Relaxed structures: Pnma Nd2S3(101) on Fd-3m Ge(110)

1 cell of Nd2S3(101) on 3 of Ge(110), with [010] along [1-10]; the film is strained by −1.1% and −2.0% in the plane and +1.6% along its normal. The learned potential PET-MAD placed the film on the substrate, for up to three pairs of terminations. DFT then relaxed up to 6 Å on each side of the interface, with the rest of the substrate held and the rest of the film rigid, and the same atoms of each slab alone.

The interface (66 Ge, 6 H, 32 Nd and 48 S atoms), relaxed in r2SCAN+rVV10:
152
Lattice="4.0008 0 0 0 16.974 0 0 0 64" pbc="T T F"
H 0.011 1.942 6.883
H 2.002 5.136 6.879
H 0.011 7.6 6.883
H 2.002 10.793 6.879
H 0.011 13.258 6.883
H 2.002 16.451 6.879
Ge 0.004 2.852 8.125
Ge 2.004 4.229 8.125
Ge 0.004 8.509 8.125
Ge 2.004 9.887 8.125
Ge 0.004 14.168 8.125
Ge 2.004 15.545 8.125
Ge 2.004 0.001 10.096
Ge 0.004 1.418 10.096
Ge 2.004 5.659 10.096
Ge 0.004 7.076 10.096
Ge 2.004 11.317 10.096
Ge 0.004 12.734 10.096
Ge 0.002 2.829 12.099
Ge 2.003 4.246 12.098
Ge 0.002 8.487 12.099
Ge 2.003 9.904 12.098
Ge 0.002 14.145 12.099
Ge 2.003 15.562 12.098
Ge 2 0 14.099
Ge 0 1.415 14.099
Ge 2 5.658 14.099
Ge 0 7.072 14.099
Ge 2 11.316 14.099
Ge 0 12.73 14.099
Ge 0 2.829 16.1
Ge 2 4.244 16.1
Ge 0 8.487 16.1
Ge 2 9.902 16.1
Ge 0 14.145 16.1
Ge 2 15.559 16.1
Ge 2 0 18.1
Ge 0 1.415 18.1
Ge 2 5.658 18.1
Ge 0 7.072 18.1
Ge 2 11.316 18.1
Ge 0 12.73 18.1
Ge 0 2.829 20.1
Ge 2 4.244 20.1
Ge 0 8.487 20.1
Ge 2 9.902 20.1
Ge 0 14.145 20.1
Ge 2 15.559 20.1
Ge 2 0 22.101
Ge 0 1.415 22.101
Ge 2 5.658 22.101
Ge 0 7.072 22.101
Ge 2 11.316 22.101
Ge 0 12.73 22.101
Ge 0 8.519 24.04
Ge 0 2.826 24.097
Ge 2.001 4.229 24.115
Ge 2 9.915 24.112
Ge 0 14.126 24.139
Ge 2.001 15.573 24.149
Ge 0 7.141 26.039
Ge 2.001 0.158 26.119
Ge 2 5.701 26.106
Ge 0 12.65 26.104
Ge 0 1.702 26.227
Ge 2 11.227 26.169
Ge 2 15.242 27.788
Ge 0 8.581 28.039
Ge 0 13.834 28.252
Ge 2 10.035 28.376
Ge 2 5.234 28.586
Nd 0 0.914 28.996
Ge 4 6.5 29.404
S 2 3.092 29.535
S 2.001 16.279 29.97
S 2.001 12.991 30.827
Nd 0.001 11.011 30.871
Nd 0 3.814 31.619
S 0 6.593 31.684
Nd 0.001 14.761 31.656
S 0.001 1.063 32.042
S 2.001 9.506 32.107
S 2.001 4.048 33.476
S 0.001 12.485 33.616
S 2.001 15.354 33.629
Nd 2.001 7.086 33.714
Nd 2.001 1.13 34.093
Nd 2.001 10.862 34.672
S 0 8.829 34.855
S 4 5.895 35.662
Nd 0.001 14.625 35.714
S 0.001 2.243 35.757
Nd 2.002 4.169 36.602
S 2.001 16.554 36.557
S 2.002 12.902 36.657
S 2 9.928 37.468
Nd 0 7.922 37.673
Nd 0 0.675 38.273
Nd 0.001 11.779 38.546
S 0.001 3.495 38.662
S 2.002 6.291 38.799
S 0.002 14.756 38.91
S 2 0.878 40.263
S 4 9.337 40.377
S 2.001 12.134 40.51
Nd 2.002 3.851 40.627
Nd 2.001 14.954 40.9
Nd 2.002 7.709 41.503
S 0.003 5.7 41.703
S 4 2.73 42.518
Nd 0.001 11.46 42.57
S 0.001 16.052 42.613
S 2.001 13.389 43.413
Nd 2.002 1.004 43.458
S 2.002 9.737 43.513
S 2 6.763 44.324
Nd 0 4.757 44.529
Nd 0 14.484 45.128
Nd 0.001 8.614 45.402
S 0.001 0.331 45.518
S 2.002 3.127 45.655
S 0.002 11.591 45.766
S 2 14.687 47.119
S 4 6.172 47.233
S 2.001 8.969 47.365
Nd 2.002 0.686 47.482
Nd 2.001 11.789 47.756
Nd 2.002 4.544 48.358
S 0.003 2.535 48.558
Nd 0.001 8.296 49.425
S 4 16.539 49.374
S 0.001 12.887 49.468
S 2.001 10.224 50.268
Nd 2.002 14.813 50.313
S 2.002 6.572 50.369
S 2.001 3.632 51.208
Nd 0.001 1.652 51.363
Nd 0 11.311 52.023
Nd 0.002 5.481 52.489
S 0.002 14.113 52.541
S 2.003 16.943 52.567
S 0.001 8.467 52.694
S 0.001 2.923 54.023
S 2.002 11.445 54.099
S 2.002 5.773 54.442
Nd 2.001 14.54 54.607
Nd 2 8.419 54.679
Nd 2.003 1.37 55.013
S 0.001 16.447 55.705
S 3.998 13.306 56.63
S 0.001 9.354 56.687
Nd 1.998 11.398 56.902

The strained slab of Pnma Nd2S3(101) alone (32 Nd and 48 S atoms), relaxed in r2SCAN+rVV10:
80
Lattice="4.0008 0 0 0 16.974 0 0 0 40.96" pbc="T T F"
Nd 0 1.123 6.87
S 2.001 3.133 7.046
S 2.001 16.221 7.068
S 2.001 13.047 7.967
Nd 0.001 11.197 8.708
Nd 0 4.053 9.003
Nd 0.001 14.941 8.972
S 0 6.677 9.173
S 2.001 9.573 9.549
S 0.001 1.023 9.567
S 2.001 4.008 10.921
S 2.001 15.352 11.021
Nd 2.001 7.017 11.071
S 0.001 12.539 11.068
Nd 2.001 1.164 11.564
Nd 2.001 10.818 12.193
S 0.001 8.87 12.328
S 4 5.916 13.127
S 0.001 2.263 13.222
Nd 0.001 14.646 13.179
S 2.001 16.575 14.022
Nd 2.002 4.19 14.067
S 2.002 12.923 14.123
S 2 9.949 14.934
Nd 0 7.943 15.138
Nd 0 0.696 15.738
Nd 0.001 11.8 16.011
S 0.001 3.516 16.127
S 2.002 6.312 16.264
S 0.002 14.776 16.375
S 1.999 0.899 17.728
S 4 9.358 17.842
S 2.001 12.155 17.975
Nd 2.001 3.872 18.092
Nd 2.001 14.975 18.365
Nd 2.002 7.73 18.968
S 0.002 5.721 19.168
S 4 2.751 19.983
Nd 0.001 11.481 20.035
S 0.001 16.073 20.078
Nd 2.002 1.025 20.923
S 2.001 13.41 20.878
S 2.002 9.758 20.978
S 2 6.784 21.789
Nd 0 4.778 21.994
Nd 0 14.505 22.593
Nd 0.001 8.635 22.867
S 0.001 0.351 22.983
S 2.002 3.147 23.12
S 0.002 11.612 23.231
S 1.999 14.708 24.584
S 4 6.193 24.698
S 2.001 8.99 24.83
Nd 2.001 0.707 24.947
Nd 2.001 11.81 25.221
Nd 2.002 4.565 25.823
S 0.002 2.556 26.023
S 4 16.56 26.839
Nd 0.001 8.316 26.891
S 0.001 12.908 26.934
S 2.001 10.245 27.733
S 2.002 6.593 27.834
Nd 2.002 14.834 27.779
S 2.001 3.653 28.673
Nd 0.001 1.673 28.828
Nd 0 11.332 29.488
Nd 0.002 5.502 29.954
S 0.002 14.134 30.006
S 2.003 16.964 30.032
S 0.001 8.488 30.159
S 0.001 2.944 31.488
S 2.002 11.466 31.564
S 2.002 5.794 31.907
Nd 1.999 8.44 32.144
Nd 2.001 14.56 32.072
Nd 2.002 1.39 32.478
S 0.001 16.468 33.17
S 3.998 13.326 34.095
S 0.001 9.374 34.152
Nd 1.998 11.419 34.367
